Relaxed structures from a DFT study of interstitial H in amorphous In-Ga-Zn oxide (In:Ga:Zn = 4:2:3)

They can include metastable forms and reference structures, such as a clean host or a free molecule. Learned potentials proposed many of the starting structures, and made any amorphous part.

A periodic cell (Ga16HIn32O96Zn24, charge +1), relaxed in HSE06:
169
Lattice="13.0016 0 0 0 13.0016 0 0 0 13.0016" pbc="T T T"
Ga 11.267 10.188 0.012
In 5.189 1.897 0.149
O 7.839 8.658 0.257
In 7.506 10.697 0.299
O 1.458 12.616 0.601
O 3.289 2.477 0.707
O 9.705 6.303 0.689
O 12.37 1.728 0.764
O 4.46 7.906 0.818
Zn 9.524 4.37 0.885
O 11.124 11.933 0.94
Ga 2.172 3.892 0.954
O 5.744 5.078 0.978
O 2.835 5.564 1.167
Ga 4.213 9.702 1.157
Zn 1.49 6.978 1.403
O 12.589 7.169 1.362
O 5.645 10.801 1.385
Zn 12.689 12.905 1.412
O 10.629 9.358 1.532
Ga 4.453 6.256 1.635
O 6.048 1.047 1.761
In 8.861 7.764 1.903
In 8.069 1.059 1.984
O 8.162 11.744 2.028
Ga 12.511 2.97 2.091
O 2.821 10.319 2.145
O 8.321 3.311 2.234
O 11.038 4.069 2.166
Zn 5.146 12.456 2.325
O 1.124 3.725 2.444
Zn 2.082 12.081 2.357
Ga 11.956 8.429 2.478
Zn 9.952 11.061 2.464
In 6.712 4.545 2.86
O 7.546 6.518 2.931
O 3.439 0.135 3.129
O 2.252 7.489 3.184
Zn 11.15 5.655 3.35
O 0.345 12.362 3.344
O 9.505 0.957 3.414
O 4.867 6.143 3.417
O 10.633 7.513 3.424
O 8.638 9.341 3.412
Zn 2 9.314 3.544
O 0.011 9.482 3.534
Zn 3.888 1.942 3.781
In 10.023 2.942 3.771
O 5.39 3.134 3.845
O 12.289 2.384 3.882
In 7.236 10.771 3.904
O 5.659 12.05 4.153
O 10.677 11.254 4.28
O 12.803 5.65 4.362
Ga 12.482 11.035 4.366
Zn 0.575 0.93 4.539
In 0.848 3.911 4.64
O 9.891 4.81 4.627
In 6.457 7.176 4.559
In 3.255 6.601 4.694
O 6.119 9.224 4.748
O 2.124 2.297 4.754
In 9.76 8.59 5.001
O 6.944 4.814 5.075
In 3.68 12.18 5.063
O 2.884 10.181 5.164
In 9.895 12.986 5.278
O 7.989 12.019 5.517
O 4.487 1.094 5.588
Ga 5.993 3.259 5.588
Zn 6.338 0.16 5.726
O 2.26 5.166 5.732
O 10.014 2.12 5.78
Ga 8.604 5.255 5.805
O 8.346 7.15 5.833
O 12.112 0.364 5.982
In 12.848 6.712 6.03
O 4.8 7.245 5.988
O 1.835 12.969 6.018
O 12.896 10.669 6.187
O 11.345 8.048 6.302
In 4.864 9.492 6.365
O 6.963 1.908 6.491
O 1.454 7.914 6.525
Ga 11.678 2.078 6.592
O 12.902 3.38 6.615
In 2.831 1.734 6.683
Ga 1.85 9.731 6.658
O 9.351 9.736 6.747
O 4.97 11.621 6.8
O 4.943 3.547 7.078
Ga 0.469 12.294 7.101
Zn 3.375 4.619 7.173
O 8.647 4.336 7.356
Zn 8.497 11.38 7.38
O 9.442 0.092 7.524
In 8.761 2.252 7.537
In 8.21 8.196 7.724
In 11.474 9.582 7.668
O 3.336 9.159 7.798
Zn 5.35 7.013 7.915
O 6.227 8.98 7.917
O 12.948 6.03 8.024
O 1.623 11.008 7.984
O 2.259 3.149 8.13
O 10.842 2.189 8.352
O 7.117 6.591 8.449
Ga 4.776 12.422 8.434
O 3.77 0.947 8.454
O 3.753 6.077 8.479
O 12.931 0.199 8.583
In 0.465 4.083 8.555
In 1.844 7.248 8.55
In 5.673 2.321 8.657
O 6.3 0.301 9.005
O 9.895 8.284 9.011
In 10.871 0.126 9.133
H 11.333 2.716 9.076
O 11.047 11.007 9.1
O 12.85 8.475 9.16
In 8.104 5.069 9.312
Ga 2.669 10.242 9.348
O 8.05 10.654 9.253
O 7.637 2.936 9.418
In 11.45 6.89 9.414
O 10.083 5.391 9.57
O 4.357 11.096 9.693
Zn 2.84 2.05 9.806
In 6.138 9.842 9.826
O 1.77 5.348 9.931
O 4.338 3.311 10.022
Ga 3.602 4.992 10.032
O 12.266 3.341 10.076
O 2.446 8.511 10.132
Zn 7.599 12.435 10.171
In 9.813 9.885 10.348
Zn 0.625 12.622 10.296
O 9.158 0.536 10.453
O 1.472 10.951 10.689
O 1.584 1.279 11.001
Zn 10.932 4.523 11.039
O 5.64 8.309 11.033
O 11.858 0.409 11.147
In 0.452 8.898 11.198
O 7.344 5.691 11.312
O 12.086 6.139 11.314
In 8.309 2.347 11.398
O 4.374 5.737 11.514
O 6.598 11.279 11.487
O 11.197 8.809 11.645
Zn 0.954 5.668 11.717
In 12.877 2.261 11.77
In 3.697 7.86 11.784
Zn 4.667 11.605 11.761
Zn 7.136 7.477 11.969
O 4.278 0.389 12.119
O 6.437 3.076 12.083
Ga 5.938 4.866 12.141
O 9.556 10.928 12.134
O 9.854 3.463 12.165
In 10.198 12.978 12.343
O 1.649 7.421 12.363
O 3.575 10.102 12.434
O 0.941 3.929 12.569
Zn 2.514 0.938 12.717
Zn 1.792 10.936 12.698
Zn 11.27 7.029 12.86
O 0.111 10.02 12.938
O 8.541 0.973 12.997

A periodic cell (Ga16HIn32O96Zn24, charge +1), relaxed in r2SCAN:
169
Lattice="13.0016 0 0 0 13.0016 0 0 0 13.0016" pbc="T T T"
O 8.473 0.901 0.015
In 5.191 1.904 0.195
O 7.849 8.674 0.248
In 7.53 10.758 0.282
O 9.614 6.157 0.424
O 1.427 12.574 0.608
Zn 9.685 4.016 0.709
O 12.337 1.722 0.807
O 3.285 2.42 0.801
O 4.577 7.919 0.845
O 11.134 11.921 0.95
Ga 2.247 3.891 1.048
O 5.762 5.059 1.045
Ga 4.24 9.709 1.195
O 2.899 5.555 1.272
O 12.507 7.085 1.336
Zn 1.459 6.902 1.44
O 5.68 10.814 1.414
O 10.589 9.35 1.521
Zn 12.682 12.91 1.458
Ga 4.503 6.283 1.698
O 6.038 1.052 1.822
In 8.839 7.823 1.908
In 8.068 1.011 2.031
Ga 12.562 3.006 2.087
O 11.065 4.101 2.089
O 8.175 11.751 2.06
O 8.405 3.253 2.163
O 2.896 10.325 2.251
Zn 5.101 12.457 2.322
Ga 11.935 8.404 2.436
Zn 2.075 12.056 2.354
O 1.155 3.754 2.512
Zn 9.965 11.088 2.478
In 6.813 4.509 2.847
O 7.567 6.519 2.892
O 3.407 0.157 3.118
O 2.148 7.467 3.212
Zn 11.143 5.643 3.335
O 10.56 7.481 3.338
O 9.558 0.917 3.429
O 8.602 9.349 3.42
O 0.333 12.359 3.363
O 4.853 6.204 3.487
O 12.991 9.465 3.483
Zn 1.988 9.3 3.568
Zn 3.898 1.956 3.758
In 10.09 2.909 3.791
O 5.419 3.135 3.818
O 12.281 2.391 3.856
In 7.191 10.783 3.895
O 5.628 12.081 4.157
O 10.659 11.191 4.306
O 12.77 5.633 4.351
Ga 12.476 11.009 4.357
Zn 0.541 0.943 4.565
O 9.874 4.806 4.587
In 6.457 7.183 4.561
O 2.134 2.299 4.744
In 0.838 3.905 4.682
In 3.207 6.654 4.749
O 6.06 9.231 4.719
In 9.779 8.642 4.982
O 6.979 4.817 5.055
In 3.652 12.197 5.061
O 2.866 10.176 5.192
In 9.908 12.978 5.32
O 7.961 12.031 5.52
O 4.498 1.124 5.59
Ga 5.992 3.275 5.571
Zn 6.325 0.174 5.738
O 10.03 2.147 5.811
O 2.208 5.192 5.788
Ga 8.629 5.276 5.809
O 8.342 7.17 5.829
O 12.08 0.377 6.012
In 12.872 6.722 6.013
O 4.79 7.256 6.031
O 1.811 12.986 6.013
O 11.368 8.082 6.234
O 12.912 10.665 6.171
In 4.795 9.491 6.357
O 6.953 1.934 6.521
O 1.508 7.909 6.453
O 12.923 3.31 6.64
In 2.822 1.754 6.685
Ga 1.79 9.755 6.675
O 9.357 9.766 6.748
Ga 11.632 2.067 6.785
O 4.929 11.624 6.804
O 4.968 3.615 7.06
Ga 0.438 12.324 7.107
Zn 3.402 4.672 7.177
O 8.678 4.426 7.401
Zn 8.481 11.397 7.38
O 9.436 0.086 7.518
In 8.763 2.295 7.553
In 8.218 8.234 7.723
In 11.479 9.577 7.695
Zn 5.381 7.05 7.938
O 6.205 8.996 7.871
O 3.262 9.153 7.868
O 12.947 6.014 8.001
O 1.578 11.046 7.996
O 2.34 3.184 8.139
Ga 4.756 12.432 8.443
O 3.772 0.974 8.469
O 10.72 2.3 8.491
In 0.531 4.078 8.531
O 3.809 6.115 8.491
O 12.925 0.322 8.556
In 5.673 2.329 8.616
O 7.122 6.684 8.593
In 1.885 7.303 8.552
O 6.308 0.291 8.994
O 9.934 8.257 8.981
In 10.855 0.197 9.149
O 12.843 8.499 9.074
O 11.033 11.051 9.114
O 8.032 10.62 9.229
O 7.605 2.987 9.434
In 8.096 5.118 9.382
In 11.462 6.815 9.383
Ga 2.595 10.293 9.399
O 4.335 11.107 9.7
Zn 2.874 2.098 9.844
O 10.078 5.365 9.784
In 6.091 9.852 9.782
O 1.85 5.413 9.934
O 4.39 3.334 10.035
Ga 3.671 5.028 10.043
Zn 10.722 3.615 10.124
O 2.342 8.565 10.225
Zn 7.573 12.394 10.168
O 12.604 3.575 10.259
In 9.784 9.893 10.336
Zn 0.648 12.756 10.263
O 9.117 0.491 10.453
O 1.585 11.191 10.698
O 5.544 8.313 10.973
O 11.867 0.494 11.149
O 1.627 1.353 11.05
O 12.415 6.604 11.237
In 0.358 8.604 11.254
In 8.204 2.239 11.379
O 4.442 5.748 11.548
O 7.449 5.772 11.502
O 6.557 11.256 11.472
Zn 0.991 5.564 11.701
O 11.004 8.793 11.694
In 3.661 7.872 11.842
Zn 4.611 11.593 11.753
In 12.912 2.319 11.853
O 9.936 3.236 11.936
Zn 6.974 7.589 11.982
O 4.294 0.389 12.142
O 6.444 3.103 12.135
O 9.515 10.989 12.136
Ga 5.981 4.898 12.213
In 10.218 0.031 12.354
O 1.734 7.333 12.498
O 3.551 10.1 12.49
Zn 1.723 10.915 12.622
Zn 2.518 0.89 12.748
O 0.955 3.961 12.731
H 8.968 6.121 12.685
Zn 11.295 6.992 12.759
O 0.065 9.943 12.845
Ga 11.216 10.191 12.987

A periodic cell (Ga16HIn32O96Zn24, charge +1), relaxed in HSE06:
169
Lattice="13.0016 0 0 0 13.0016 0 0 0 13.0016" pbc="T T T"
O 8.524 0.935 0.022
In 5.184 1.896 0.2
O 7.832 8.671 0.278
In 7.511 10.742 0.29
O 9.603 6.17 0.436
O 1.44 12.57 0.612
Zn 9.672 4.03 0.722
O 12.368 1.739 0.808
O 3.287 2.436 0.782
O 4.556 7.921 0.838
O 11.142 11.922 0.92
O 5.781 5.071 1.038
Ga 2.239 3.892 1.054
Ga 4.222 9.713 1.186
O 2.9 5.55 1.285
O 12.525 7.133 1.329
Zn 1.473 6.914 1.441
O 5.655 10.82 1.381
Zn 12.689 12.913 1.44
O 10.592 9.36 1.524
Ga 4.51 6.28 1.673
O 6.056 1.047 1.803
In 8.83 7.833 1.924
In 8.074 1.022 2.016
Ga 12.562 3.015 2.095
O 11.063 4.101 2.1
O 8.167 11.738 2.052
O 8.39 3.266 2.168
O 2.879 10.31 2.245
Zn 5.132 12.454 2.338
Ga 11.926 8.415 2.447
Zn 2.086 12.057 2.357
O 1.158 3.752 2.526
Zn 9.973 11.11 2.46
In 6.806 4.515 2.852
O 7.573 6.524 2.908
O 3.427 0.136 3.139
O 2.15 7.463 3.238
O 10.559 7.476 3.334
O 9.522 0.943 3.438
Zn 11.141 5.634 3.373
O 8.619 9.343 3.448
O 0.341 12.365 3.36
O 4.876 6.21 3.46
O 12.981 9.477 3.488
Zn 1.983 9.297 3.578
Zn 3.887 1.947 3.785
In 10.088 2.911 3.793
O 5.41 3.136 3.824
O 12.273 2.405 3.857
In 7.228 10.783 3.934
O 5.649 12.062 4.169
O 10.67 11.258 4.279
O 12.762 5.623 4.401
Ga 12.472 11.025 4.357
Zn 0.531 0.94 4.57
O 9.857 4.79 4.595
In 6.46 7.195 4.553
In 0.835 3.901 4.697
In 3.241 6.612 4.714
O 6.092 9.235 4.747
O 2.113 2.286 4.768
O 6.969 4.808 5.047
In 9.767 8.588 4.998
In 3.668 12.188 5.07
O 2.873 10.175 5.204
In 9.911 12.996 5.314
O 7.984 12.034 5.526
O 4.49 1.113 5.599
Ga 5.994 3.266 5.572
Zn 6.335 0.17 5.74
O 10.033 2.143 5.811
O 2.244 5.177 5.76
Ga 8.61 5.257 5.81
O 8.336 7.15 5.839
O 12.09 0.393 6.009
In 12.875 6.727 6.042
O 4.792 7.258 6.004
O 1.827 12.964 6.036
O 11.37 8.078 6.237
O 12.89 10.672 6.168
In 4.812 9.491 6.366
O 6.964 1.93 6.51
O 1.481 7.916 6.52
In 2.817 1.728 6.693
O 12.906 3.323 6.651
Ga 1.811 9.748 6.687
O 9.352 9.732 6.742
Ga 11.629 2.067 6.79
O 4.939 11.623 6.808
O 4.979 3.603 7.064
Ga 0.432 12.309 7.102
Zn 3.403 4.652 7.182
O 8.651 4.403 7.393
Zn 8.52 11.381 7.382
O 9.449 0.085 7.513
In 8.764 2.289 7.546
In 8.213 8.217 7.728
In 11.476 9.568 7.694
Zn 5.382 7.035 7.914
O 6.212 8.98 7.879
O 3.286 9.171 7.865
O 12.948 6.013 8.017
O 1.541 11.01 8.005
O 2.322 3.173 8.121
Ga 4.769 12.44 8.441
O 12.902 0.297 8.547
O 3.777 0.973 8.469
O 10.711 2.29 8.487
In 0.527 4.08 8.53
O 3.802 6.115 8.482
In 5.677 2.337 8.62
O 7.124 6.66 8.575
In 1.886 7.299 8.567
O 6.306 0.31 8.996
O 9.916 8.25 8.983
In 10.847 0.195 9.148
O 12.804 8.493 9.097
O 11 11.044 9.091
O 8.027 10.611 9.235
O 7.603 2.99 9.44
In 8.097 5.109 9.372
In 11.449 6.817 9.39
Ga 2.604 10.309 9.395
O 10.079 5.357 9.725
O 4.363 11.104 9.683
Zn 2.878 2.107 9.832
In 6.095 9.845 9.779
O 1.86 5.418 9.929
O 4.388 3.349 10.012
Ga 3.68 5.042 10.042
Zn 10.726 3.621 10.126
O 2.323 8.581 10.212
Zn 7.568 12.387 10.165
O 12.608 3.566 10.252
In 9.784 9.885 10.327
Zn 0.654 12.791 10.255
O 9.109 0.494 10.457
O 1.68 11.284 10.685
O 5.543 8.328 10.983
O 11.854 0.516 11.144
O 1.626 1.387 11.055
O 12.399 6.596 11.242
In 0.346 8.566 11.248
In 8.208 2.248 11.383
O 4.453 5.753 11.543
O 7.444 5.772 11.496
O 6.565 11.245 11.476
Zn 0.988 5.56 11.691
O 10.96 8.773 11.701
Zn 4.614 11.587 11.747
In 3.659 7.89 11.834
In 12.917 2.332 11.856
O 9.904 3.282 11.925
Zn 6.964 7.584 11.996
O 6.432 3.088 12.134
O 9.515 10.982 12.122
O 4.302 0.379 12.163
Ga 5.987 4.887 12.206
In 10.215 0.01 12.333
O 1.743 7.332 12.48
O 3.541 10.09 12.481
Zn 1.715 10.927 12.591
Zn 2.523 0.889 12.738
O 0.946 3.971 12.743
H 8.963 6.132 12.698
O 0.042 9.969 12.742
Zn 11.287 7.002 12.773
Ga 11.199 10.181 12.97

A periodic cell (Ga16HIn32O96Zn24, charge +1), relaxed in r2SCAN:
169
Lattice="13.0016 0 0 0 13.0016 0 0 0 13.0016" pbc="T T T"
O 0.136 9.992 0.002
Ga 11.286 10.2 0.019
In 5.235 1.896 0.175
O 7.834 8.689 0.313
In 7.537 10.739 0.295
O 1.448 12.617 0.608
O 12.344 1.704 0.749
O 9.696 6.312 0.707
O 3.328 2.458 0.757
O 4.528 7.904 0.826
Zn 9.508 4.38 0.854
O 11.127 11.935 0.947
Ga 2.236 3.901 0.966
O 5.726 5.062 1.026
O 2.86 5.585 1.181
Ga 4.246 9.7 1.175
Zn 1.462 6.938 1.409
O 12.555 7.109 1.386
O 5.678 10.806 1.424
Zn 12.684 12.907 1.441
O 10.635 9.364 1.534
Ga 4.457 6.28 1.699
O 6.069 1.064 1.817
In 8.874 7.769 1.94
In 8.104 1.037 1.99
Ga 12.549 2.982 2.035
O 8.183 11.762 2.038
O 11.071 4.08 2.075
O 8.354 3.292 2.231
O 2.862 10.331 2.173
Zn 5.117 12.473 2.308
O 1.154 3.733 2.436
Zn 2.073 12.071 2.362
Ga 11.974 8.437 2.469
Zn 9.968 11.074 2.465
In 6.73 4.521 2.882
O 7.573 6.482 2.974
O 3.422 0.156 3.108
O 2.304 7.49 3.148
Zn 11.217 5.688 3.217
O 9.643 0.883 3.321
O 0.336 12.356 3.347
O 10.65 7.537 3.439
O 8.607 9.342 3.405
O 4.874 6.13 3.475
O 0.05 9.466 3.53
Zn 2.033 9.305 3.551
Zn 3.888 1.951 3.746
In 10.082 2.92 3.712
O 12.305 2.379 3.821
O 5.389 3.139 3.849
In 7.194 10.779 3.85
O 5.631 12.067 4.144
O 12.846 5.697 4.278
O 10.673 11.131 4.31
Ga 12.502 11.015 4.366
Zn 0.571 0.944 4.534
O 9.988 4.83 4.54
In 0.838 3.917 4.61
In 6.455 7.201 4.569
O 2.14 2.306 4.73
In 3.229 6.624 4.742
O 6.087 9.242 4.738
In 9.813 8.698 4.989
O 7.008 4.747 5.132
In 3.678 12.184 5.057
O 2.892 10.17 5.178
In 9.905 12.952 5.249
O 7.97 12.021 5.486
O 4.524 1.11 5.572
Ga 5.964 3.231 5.601
O 9.948 2.098 5.692
Ga 8.682 5.316 5.657
Zn 6.333 0.147 5.752
O 2.2 5.185 5.764
O 8.379 7.177 5.79
O 12.108 0.348 5.948
In 12.841 6.69 6.005
O 4.808 7.246 6.017
O 1.849 12.976 5.996
O 12.927 10.663 6.184
O 11.352 8.055 6.329
In 4.864 9.494 6.386
O 12.854 3.365 6.518
O 1.471 7.892 6.517
O 6.945 1.934 6.597
Ga 11.606 2.063 6.587
In 2.849 1.764 6.668
Ga 1.847 9.72 6.671
O 9.36 9.738 6.783
O 5.007 11.635 6.819
O 4.861 3.541 7.049
Ga 0.488 12.312 7.093
Zn 3.301 4.625 7.207
O 8.935 4.404 7.275
Zn 8.479 11.369 7.368
O 9.454 0.026 7.491
In 8.806 2.17 7.562
In 8.232 8.154 7.716
In 11.516 9.616 7.68
H 9.731 4.663 7.797
O 3.34 9.161 7.819
Zn 5.356 6.985 7.933
O 6.24 8.916 7.932
O 12.881 5.975 8.001
O 1.618 11.009 7.999
O 2.193 3.143 8.133
O 10.808 2.224 8.27
O 3.774 0.959 8.446
O 7.141 6.472 8.356
In 0.308 3.967 8.502
O 3.762 6.071 8.491
Ga 4.784 12.434 8.46
O 0.01 0.257 8.571
In 5.662 2.336 8.639
In 1.812 7.208 8.57
O 6.302 0.32 9.053
In 10.928 0.254 9.101
O 9.859 8.252 9.068
O 12.861 8.463 9.147
O 11.092 11.059 9.11
O 8.045 10.665 9.24
O 7.634 3.021 9.37
O 10.078 5.302 9.402
In 11.443 6.88 9.395
Ga 2.668 10.229 9.361
In 8.035 5.129 9.547
O 4.353 11.099 9.713
Zn 2.803 2.063 9.783
In 6.142 9.832 9.825
O 1.744 5.387 9.922
O 4.312 3.314 10.015
Ga 3.562 4.991 10.047
O 12.416 3.411 10.233
O 2.436 8.501 10.152
Zn 7.616 12.427 10.173
In 9.827 9.924 10.334
Zn 0.64 12.597 10.279
O 9.16 0.557 10.419
O 1.468 10.933 10.711
Zn 10.944 4.426 10.926
O 1.653 1.214 11.018
O 5.607 8.286 11.019
O 11.894 0.39 11.134
In 0.452 8.885 11.22
O 12.018 6.128 11.299
In 8.281 2.32 11.358
O 7.311 5.763 11.431
O 4.344 5.723 11.539
O 6.6 11.27 11.481
O 11.213 8.829 11.649
Zn 0.892 5.617 11.691
In 12.962 2.222 11.793
In 3.664 7.836 11.81
Zn 4.666 11.579 11.766
O 6.424 3.099 12.051
O 9.732 3.571 12.09
Zn 7.056 7.554 12.068
O 9.551 10.947 12.138
O 4.319 0.348 12.2
Ga 5.891 4.875 12.195
In 10.223 13 12.328
O 1.611 7.378 12.383
O 3.576 10.085 12.455
O 0.997 3.921 12.606
Zn 1.798 10.935 12.714
Zn 2.555 0.919 12.754
Zn 11.247 7.019 12.848
O 8.518 0.955 12.975

A periodic cell (Ga16HIn32O96Zn24, charge +1), relaxed in HSE06:
169
Lattice="13.0016 0 0 0 13.0016 0 0 0 13.0016" pbc="T T T"
Ga 11.276 10.195 0.012
In 5.223 1.89 0.168
O 7.816 8.687 0.342
In 7.522 10.724 0.301
O 1.466 12.617 0.609
O 12.38 1.723 0.747
O 3.327 2.479 0.724
O 9.704 6.333 0.73
O 4.502 7.908 0.814
Zn 9.513 4.397 0.85
O 11.132 11.944 0.915
Ga 2.227 3.908 0.967
O 5.738 5.072 1.025
O 2.859 5.588 1.186
Ga 4.226 9.705 1.157
Zn 1.474 6.958 1.407
O 12.571 7.149 1.382
O 5.646 10.824 1.368
Zn 12.692 12.912 1.418
O 10.635 9.38 1.54
Ga 4.463 6.28 1.676
O 6.083 1.057 1.786
In 8.106 1.056 1.968
Ga 12.553 2.997 2.039
In 8.871 7.774 1.953
O 8.173 11.746 2.034
O 11.072 4.083 2.081
O 8.343 3.305 2.227
O 2.848 10.323 2.162
Zn 5.15 12.469 2.324
O 1.163 3.733 2.449
Zn 9.978 11.102 2.447
Zn 2.086 12.078 2.364
Ga 11.967 8.451 2.476
In 6.731 4.524 2.888
O 7.574 6.486 2.985
O 3.444 0.139 3.128
O 2.294 7.488 3.18
O 9.599 0.91 3.327
Zn 11.214 5.683 3.253
O 0.345 12.367 3.339
O 10.66 7.54 3.448
O 8.622 9.322 3.442
O 4.892 6.147 3.45
O 0.038 9.487 3.531
Zn 2.025 9.309 3.552
In 10.079 2.924 3.705
Zn 3.88 1.945 3.774
O 12.3 2.396 3.818
O 5.385 3.139 3.852
In 7.243 10.783 3.887
O 5.657 12.046 4.154
O 12.831 5.682 4.335
O 10.676 11.203 4.281
Ga 12.493 11.038 4.359
Zn 0.56 0.947 4.534
O 9.959 4.817 4.531
In 0.84 3.915 4.624
In 6.464 7.215 4.559
In 3.266 6.596 4.715
O 2.123 2.294 4.755
O 6.124 9.248 4.756
In 9.804 8.637 5.017
O 7.006 4.727 5.123
In 3.698 12.176 5.063
O 2.903 10.171 5.177
In 9.905 12.972 5.241
O 7.995 12.018 5.495
O 4.521 1.103 5.58
Ga 5.969 3.218 5.601
O 9.959 2.097 5.687
O 2.239 5.175 5.736
Ga 8.668 5.293 5.665
Zn 6.345 0.136 5.765
O 8.374 7.152 5.808
O 12.128 0.37 5.944
In 12.854 6.695 6.038
O 4.822 7.252 5.99
O 1.872 12.949 6.018
O 12.885 10.682 6.177
O 11.358 8.04 6.355
In 4.917 9.507 6.394
O 12.845 3.374 6.529
O 6.961 1.927 6.588
Ga 11.607 2.065 6.589
O 1.459 7.894 6.598
In 2.844 1.735 6.674
Ga 1.914 9.697 6.686
O 9.373 9.694 6.796
O 5.033 11.646 6.825
O 4.878 3.529 7.054
Ga 0.488 12.294 7.082
Zn 3.307 4.607 7.205
O 8.942 4.38 7.266
Zn 8.529 11.346 7.373
O 9.467 0.027 7.482
In 8.814 2.172 7.552
In 8.229 8.123 7.733
In 11.556 9.629 7.66
H 9.698 4.668 7.828
O 3.405 9.206 7.808
Zn 5.348 6.97 7.909
O 6.261 8.903 7.944
O 12.88 5.968 8.025
O 1.58 10.955 7.999
O 2.183 3.132 8.116
O 10.803 2.208 8.266
O 3.772 0.955 8.444
O 7.13 6.441 8.351
In 0.308 3.961 8.5
O 3.747 6.065 8.484
Ga 4.793 12.443 8.464
O 12.992 0.216 8.564
In 5.668 2.347 8.645
In 1.777 7.171 8.607
In 10.922 0.247 9.093
O 6.293 0.343 9.064
O 9.78 8.204 9.137
O 11.06 11.04 9.083
O 12.815 8.455 9.166
O 8.037 10.668 9.245
O 7.63 3.034 9.376
O 10.059 5.296 9.372
In 11.407 6.884 9.403
Ga 2.675 10.233 9.356
In 8.025 5.135 9.569
O 4.362 11.104 9.706
Zn 2.807 2.064 9.773
In 6.141 9.836 9.821
O 1.753 5.376 9.929
O 4.311 3.32 9.999
Ga 3.573 4.997 10.045
O 2.427 8.499 10.119
O 12.426 3.411 10.229
Zn 7.611 12.426 10.166
In 9.825 9.914 10.322
Zn 0.632 12.604 10.282
O 9.152 0.564 10.418
O 1.469 10.934 10.697
Zn 10.935 4.418 10.893
O 1.641 1.23 11.014
O 5.597 8.31 11.023
O 11.879 0.404 11.126
In 0.441 8.896 11.207
O 11.993 6.125 11.29
In 8.281 2.325 11.359
O 7.296 5.773 11.432
O 4.353 5.73 11.532
O 6.609 11.261 11.485
O 11.207 8.833 11.646
Zn 0.871 5.619 11.683
In 12.963 2.231 11.791
In 3.655 7.848 11.794
Zn 4.681 11.576 11.778
O 6.416 3.091 12.056
O 9.695 3.612 12.065
Zn 7.034 7.565 12.077
O 9.549 10.937 12.122
O 4.32 0.35 12.193
Ga 5.892 4.869 12.197
In 10.213 12.979 12.3
O 1.61 7.39 12.354
O 3.563 10.082 12.44
O 0.977 3.932 12.62
Zn 2.557 0.922 12.74
Zn 1.789 10.938 12.704
Zn 11.251 7.028 12.854
O 8.561 0.98 12.974
O 0.122 10.005 12.967
